Relaxed structures from a DFT study of SiCl3N(C(CH3)(NCH3))(CH3) adsorbed on Si-terminated MnP-type RhSi(011) (axes b < a < c)

They can include metastable forms and reference structures, such as a clean host or a free molecule. Learned potentials proposed many of the starting structures, and made any amorphous part.

A slab (C4Cl3H9N2Rh48Si49), relaxed in rev-vdW-DF2 with the first 48 atoms held:
115
Lattice="13.2151 0 0 -5.5688 11.9845 0 0 0 25" pbc="T T F"
Si 12.645 1.027 6
Si 5.431 1.414 6
Si 7.949 4.023 6
Si 0.735 4.41 6
Si 3.253 7.019 6
Si 9.255 7.406 6
Si -1.443 10.016 6
Si 4.559 10.403 6
Rh 10.353 0.718 6.726
Rh 1.421 2.201 6.726
Rh 5.657 3.714 6.726
Rh 9.94 5.197 6.726
Rh 0.961 6.71 6.726
Rh 5.244 8.194 6.726
Rh -3.735 9.707 6.726
Rh 0.548 11.19 6.726
Rh 3.475 0.243 6.992
Rh 7.711 1.756 6.992
Rh -1.221 3.239 6.992
Rh 3.015 4.752 6.992
Rh 7.298 6.235 6.992
Rh -1.681 7.748 6.992
Rh 2.602 9.231 6.992
Rh 6.838 10.744 6.992
Si 3.701 2.543 7.718
Si 9.702 2.93 7.718
Si -0.995 5.539 7.718
Si 5.006 5.926 7.718
Si 7.524 8.535 7.718
Si 0.31 8.922 7.718
Si 2.828 11.531 7.718
Si -4.386 11.918 7.718
Si 0.161 2.173 8.795
Si 6.162 2.559 8.795
Si 8.68 5.169 8.795
Si 1.466 5.556 8.795
Si 3.984 8.165 8.795
Si -3.23 8.552 8.795
Si -0.712 11.161 8.795
Si 5.289 11.548 8.795
Rh 6.848 0.35 9.521
Rh 11.084 1.863 9.521
Rh 2.152 3.346 9.521
Rh 6.388 4.859 9.521
Rh -2.544 6.343 9.521
Rh 1.692 7.856 9.521
Rh 5.975 9.339 9.521
Rh -3.004 10.852 9.521
Rh 4.223 1.396 9.73
Rh 8.441 2.925 9.732
Rh -0.472 4.392 9.733
Rh 3.743 5.917 9.73
Rh 8.048 7.388 9.723
Rh -0.95 8.912 9.732
Rh 3.35 10.385 9.732
Rh 7.569 11.909 9.731
Si 9.126 0.712 10.476
Si 1.929 1.086 10.488
Si 4.427 3.717 10.479
Si 10.448 4.08 10.481
Si -0.269 6.7 10.484
Si 5.761 7.07 10.469
Si 8.252 9.698 10.48
Si 1.057 10.07 10.48
Si 5.613 0.461 11.657
Si 11.712 0.796 11.664
Si 0.929 3.467 11.669
Si 6.974 3.817 11.691
Si 9.436 6.46 11.662
Si 2.311 6.775 11.658
Si 4.747 9.451 11.666
Si -2.38 9.791 11.666
Rh 7.144 6.169 12.242
Rh 3.315 0.173 12.271
Rh 7.708 1.585 12.25
Rh -1.379 3.17 12.262
Rh 3.026 4.568 12.274
Rh -1.682 7.577 12.268
Rh 2.446 9.151 12.261
Rh 6.837 10.568 12.263
Rh 0.718 1.176 12.508
Rh 5.01 2.635 12.464
Rh 9.227 4.163 12.504
Rh 0.319 5.639 12.509
Rh 4.534 7.135 12.47
Rh 8.846 8.639 12.499
Rh -0.152 10.158 12.504
Rh 4.143 11.631 12.498
Si 9.937 1.955 13.03
Si -1.991 5.342 13.042
Si 0.545 7.944 13.041
Si 6.538 8.318 13.021
Si -4.153 10.943 13.045
Si 1.842 11.337 13.03
Si 2.716 2.355 13.064
Si 5.238 4.949 13.243
H 3.454 7.161 14.646
H 5.995 2.717 14.707
H 7.497 3.555 15.133
N 5.717 4.754 15.115
C 6.423 3.485 15.372
H 3.423 5.569 15.463
C 3.64 6.635 15.599
C 5.898 5.731 15.992
Cl 4.182 9.74 15.962
N 5.043 6.793 16.053
H 6.283 3.164 16.414
H 7.997 5.62 16.403
H 2.969 7.052 16.366
Cl 7.345 8.92 16.486
Si 5.413 8.356 16.783
C 7.043 5.66 16.956
H 6.971 4.736 17.547
H 7.066 6.494 17.661
Cl 5.043 8.238 18.797

A slab (C4Cl3H9N2Rh48Si49), relaxed in rev-vdW-DF2 with the first 48 atoms held:
115
Lattice="13.2151 0 0 -5.5688 11.9845 0 0 0 25" pbc="T T F"
Si 12.645 1.027 6
Si 5.431 1.414 6
Si 7.949 4.023 6
Si 0.735 4.41 6
Si 3.253 7.019 6
Si 9.255 7.406 6
Si -1.443 10.016 6
Si 4.559 10.403 6
Rh 10.353 0.718 6.726
Rh 1.421 2.201 6.726
Rh 5.657 3.714 6.726
Rh 9.94 5.197 6.726
Rh 0.961 6.71 6.726
Rh 5.244 8.194 6.726
Rh -3.735 9.707 6.726
Rh 0.548 11.19 6.726
Rh 3.475 0.243 6.992
Rh 7.711 1.756 6.992
Rh -1.221 3.239 6.992
Rh 3.015 4.752 6.992
Rh 7.298 6.235 6.992
Rh -1.681 7.748 6.992
Rh 2.602 9.231 6.992
Rh 6.838 10.744 6.992
Si 3.701 2.543 7.718
Si 9.702 2.93 7.718
Si -0.995 5.539 7.718
Si 5.006 5.926 7.718
Si 7.524 8.535 7.718
Si 0.31 8.922 7.718
Si 2.828 11.531 7.718
Si -4.386 11.918 7.718
Si 0.161 2.173 8.795
Si 6.162 2.559 8.795
Si 8.68 5.169 8.795
Si 1.466 5.556 8.795
Si 3.984 8.165 8.795
Si -3.23 8.552 8.795
Si -0.712 11.161 8.795
Si 5.289 11.548 8.795
Rh 6.848 0.35 9.521
Rh 11.084 1.863 9.521
Rh 2.152 3.346 9.521
Rh 6.388 4.859 9.521
Rh -2.544 6.343 9.521
Rh 1.692 7.856 9.521
Rh 5.975 9.339 9.521
Rh -3.004 10.852 9.521
Rh 4.224 1.395 9.73
Rh 8.441 2.921 9.73
Rh -0.473 4.392 9.723
Rh 3.746 5.915 9.733
Rh 8.047 7.388 9.734
Rh -0.951 8.91 9.733
Rh 3.352 10.386 9.73
Rh 7.567 11.911 9.733
Si 9.128 0.719 10.482
Si 1.932 1.084 10.47
Si 4.429 3.704 10.484
Si 10.453 4.076 10.476
Si -0.269 6.699 10.486
Si 5.755 7.074 10.482
Si 8.25 9.7 10.481
Si 1.058 10.072 10.48
Si 5.624 0.474 11.666
Si 11.667 0.819 11.685
Si 0.912 3.469 11.655
Si 7.013 3.787 11.658
Si 9.447 6.455 11.672
Si 2.315 6.791 11.665
Si 4.745 9.451 11.661
Si -2.377 9.782 11.664
Rh -1.381 3.173 12.245
Rh 3.318 0.173 12.257
Rh 7.727 1.576 12.265
Rh 3.015 4.58 12.269
Rh 7.144 6.16 12.268
Rh -1.682 7.572 12.273
Rh 2.443 9.159 12.265
Rh 6.834 10.578 12.268
Rh 0.71 1.167 12.481
Rh 5.018 2.646 12.512
Rh 9.235 4.15 12.484
Rh 0.322 5.642 12.506
Rh 4.543 7.165 12.504
Rh 8.84 8.636 12.499
Rh -0.154 10.163 12.498
Rh 4.145 11.619 12.474
Si 2.7 2.348 13.021
Si 5.242 4.955 13.037
Si 0.547 7.947 13.046
Si 6.54 8.343 13.04
Si -4.149 10.944 13.03
Si 1.849 11.342 13.036
Si -1.984 5.325 13.054
Si 9.933 1.955 13.239
H 12.317 1.788 14.65
H 7.445 3.238 14.659
N 10.286 1.579 15.11
H 11.882 0.146 15.182
C 11.696 1.217 15.357
H 8.972 3.647 15.492
C 7.983 3.188 15.615
C 9.397 1.204 16.014
Cl 5.095 1.917 15.962
N 8.16 1.785 16.071
H 11.99 1.494 16.38
H 7.423 3.743 16.384
Cl 1.097 11.018 16.424
H 4.491 11.208 16.51
Si 6.733 1.039 16.773
C 9.754 0.151 17.02
H 10.612 0.492 17.618
H 3.373 11.917 17.718
Cl 6.721 1.371 18.798

A slab (C4Cl3H9N2Rh48Si49), relaxed in rev-vdW-DF2 with the first 48 atoms held:
115
Lattice="13.2151 0 0 -5.5688 11.9845 0 0 0 25" pbc="T T F"
Si 12.645 1.027 6
Si 5.431 1.414 6
Si 7.949 4.023 6
Si 0.735 4.41 6
Si 3.253 7.019 6
Si 9.255 7.406 6
Si -1.443 10.016 6
Si 4.559 10.403 6
Rh 10.353 0.718 6.726
Rh 1.421 2.201 6.726
Rh 5.657 3.714 6.726
Rh 9.94 5.197 6.726
Rh 0.961 6.71 6.726
Rh 5.244 8.194 6.726
Rh -3.735 9.707 6.726
Rh 0.548 11.19 6.726
Rh 3.475 0.243 6.992
Rh 7.711 1.756 6.992
Rh -1.221 3.239 6.992
Rh 3.015 4.752 6.992
Rh 7.298 6.235 6.992
Rh -1.681 7.748 6.992
Rh 2.602 9.231 6.992
Rh 6.838 10.744 6.992
Si 3.701 2.543 7.718
Si 9.702 2.93 7.718
Si -0.995 5.539 7.718
Si 5.006 5.926 7.718
Si 7.524 8.535 7.718
Si 0.31 8.922 7.718
Si 2.828 11.531 7.718
Si -4.386 11.918 7.718
Si 0.161 2.173 8.795
Si 6.162 2.559 8.795
Si 8.68 5.169 8.795
Si 1.466 5.556 8.795
Si 3.984 8.165 8.795
Si -3.23 8.552 8.795
Si -0.712 11.161 8.795
Si 5.289 11.548 8.795
Rh 6.848 0.35 9.521
Rh 11.084 1.863 9.521
Rh 2.152 3.346 9.521
Rh 6.388 4.859 9.521
Rh -2.544 6.343 9.521
Rh 1.692 7.856 9.521
Rh 5.975 9.339 9.521
Rh -3.004 10.852 9.521
Rh 4.225 1.396 9.723
Rh 8.442 2.919 9.732
Rh -0.473 4.392 9.732
Rh 3.746 5.917 9.731
Rh 8.046 7.389 9.731
Rh -0.95 8.918 9.732
Rh 3.351 10.384 9.733
Rh 7.567 11.909 9.73
Si 9.122 0.708 10.484
Si 1.938 1.078 10.469
Si 4.429 3.705 10.481
Si 10.449 4.078 10.48
Si -0.266 6.704 10.476
Si 5.752 7.078 10.488
Si 8.251 9.709 10.481
Si 1.056 10.072 10.481
Si 5.614 0.468 11.662
Si 11.703 0.783 11.658
Si 0.924 3.459 11.667
Si 7.012 3.799 11.666
Si 9.436 6.455 11.657
Si 2.32 6.789 11.664
Si 4.753 9.46 11.67
Si -2.418 9.81 11.69
Rh 3.322 0.178 12.241
Rh 7.71 1.585 12.268
Rh -1.377 3.16 12.26
Rh 3.014 4.576 12.263
Rh 7.138 6.166 12.271
Rh -1.684 7.578 12.25
Rh 2.444 9.163 12.262
Rh 6.849 10.561 12.275
Rh 0.712 1.144 12.469
Rh 5.023 2.648 12.5
Rh 9.24 4.166 12.504
Rh 0.32 5.639 12.499
Rh 4.541 7.169 12.508
Rh 8.834 8.629 12.467
Rh -0.165 10.156 12.503
Rh 4.142 11.632 12.509
Si 9.937 1.953 13.04
Si 2.714 2.326 13.022
Si 5.239 4.952 13.046
Si -1.981 5.346 13.028
Si 0.545 7.948 13.03
Si 1.832 11.335 13.042
Si 6.539 8.348 13.065
Si -4.153 10.944 13.245
H -0.428 1.12 14.646
H -3.303 8.743 14.696
H -1.838 9.635 15.14
N -3.662 10.765 15.115
C -2.911 9.522 15.369
H 7.234 11.512 15.462
C -0.227 0.599 15.599
Cl 0.221 3.72 15.965
C -3.511 11.748 15.991
N 1.171 0.799 16.053
H 12.305 0.995 16.367
H -3.046 9.189 16.407
H -1.409 11.718 16.398
Cl 3.407 2.996 16.486
Si 1.493 2.372 16.784
C -2.362 11.715 16.953
H -2.395 10.784 17.537
H 3.197 0.56 17.665
Cl 1.129 2.242 18.799

A slab (C4Cl3H9N2Rh48Si49), relaxed in rev-vdW-DF2 with the first 48 atoms held:
115
Lattice="13.2151 0 0 -5.5688 11.9845 0 0 0 25" pbc="T T F"
Si 12.645 1.027 6
Si 5.431 1.414 6
Si 7.949 4.023 6
Si 0.735 4.41 6
Si 3.253 7.019 6
Si 9.255 7.406 6
Si -1.443 10.016 6
Si 4.559 10.403 6
Rh 10.353 0.718 6.726
Rh 1.421 2.201 6.726
Rh 5.657 3.714 6.726
Rh 9.94 5.197 6.726
Rh 0.961 6.71 6.726
Rh 5.244 8.194 6.726
Rh -3.735 9.707 6.726
Rh 0.548 11.19 6.726
Rh 3.475 0.243 6.992
Rh 7.711 1.756 6.992
Rh -1.221 3.239 6.992
Rh 3.015 4.752 6.992
Rh 7.298 6.235 6.992
Rh -1.681 7.748 6.992
Rh 2.602 9.231 6.992
Rh 6.838 10.744 6.992
Si 3.701 2.543 7.718
Si 9.702 2.93 7.718
Si -0.995 5.539 7.718
Si 5.006 5.926 7.718
Si 7.524 8.535 7.718
Si 0.31 8.922 7.718
Si 2.828 11.531 7.718
Si -4.386 11.918 7.718
Si 0.161 2.173 8.795
Si 6.162 2.559 8.795
Si 8.68 5.169 8.795
Si 1.466 5.556 8.795
Si 3.984 8.165 8.795
Si -3.23 8.552 8.795
Si -0.712 11.161 8.795
Si 5.289 11.548 8.795
Rh 6.848 0.35 9.521
Rh 11.084 1.863 9.521
Rh 2.152 3.346 9.521
Rh 6.388 4.859 9.521
Rh -2.544 6.343 9.521
Rh 1.692 7.856 9.521
Rh 5.975 9.339 9.521
Rh -3.004 10.852 9.521
Rh 4.224 1.394 9.729
Rh 8.442 2.921 9.731
Rh -0.469 4.393 9.732
Rh 3.746 5.918 9.72
Rh 8.046 7.388 9.731
Rh -0.95 8.913 9.732
Rh 3.351 10.384 9.732
Rh 7.57 11.909 9.731
Si 9.124 0.709 10.48
Si 1.937 1.088 10.486
Si 4.421 3.708 10.468
Si 10.451 4.081 10.478
Si -0.267 6.702 10.478
Si 5.752 7.076 10.484
Si 8.255 9.698 10.486
Si 1.059 10.07 10.481
Si 5.609 0.463 11.661
Si 11.708 0.794 11.66
Si 0.959 3.436 11.688
Si 7.008 3.795 11.672
Si 9.439 6.463 11.664
Si 2.322 6.788 11.659
Si 4.75 9.456 11.667
Si -2.381 9.794 11.669
Rh 3.017 4.584 12.231
Rh 3.305 0.175 12.269
Rh 7.708 1.584 12.259
Rh -1.371 3.164 12.256
Rh 7.14 6.163 12.264
Rh -1.677 7.576 12.263
Rh 2.448 9.156 12.268
Rh 6.843 10.57 12.268
Rh 0.717 1.163 12.48
Rh 4.999 2.628 12.474
Rh 9.24 4.165 12.501
Rh 0.326 5.631 12.495
Rh 4.544 7.166 12.509
Rh 8.846 8.637 12.507
Rh -0.153 10.155 12.505
Rh 4.146 11.634 12.504
Si 9.944 1.955 13.033
Si 5.224 4.938 13.022
Si -1.977 5.342 13.029
Si 0.551 7.937 13.04
Si 6.542 8.337 13.048
Si 1.845 11.331 13.028
Si -4.144 10.946 13.064
Si 2.719 2.341 13.245
H 4.898 0.62 14.747
H 0.382 2.866 14.693
N 2.434 2.777 15.106
H 1.081 4.448 15.096
C 1.105 3.374 15.346
H 3.35 0.582 15.624
C 4.411 0.847 15.704
C 3.402 3.079 15.958
N 4.512 2.288 16.057
Cl 7.479 1.475 16.225
Cl 6.584 4.662 16.207
H 3.17 5.187 16.174
H 0.802 3.221 16.392
H 4.877 0.252 16.503
Si 6.039 2.789 16.782
C 3.278 4.298 16.818
H 2.369 4.23 17.434
H 4.122 4.441 17.498
Cl 5.866 2.721 18.827
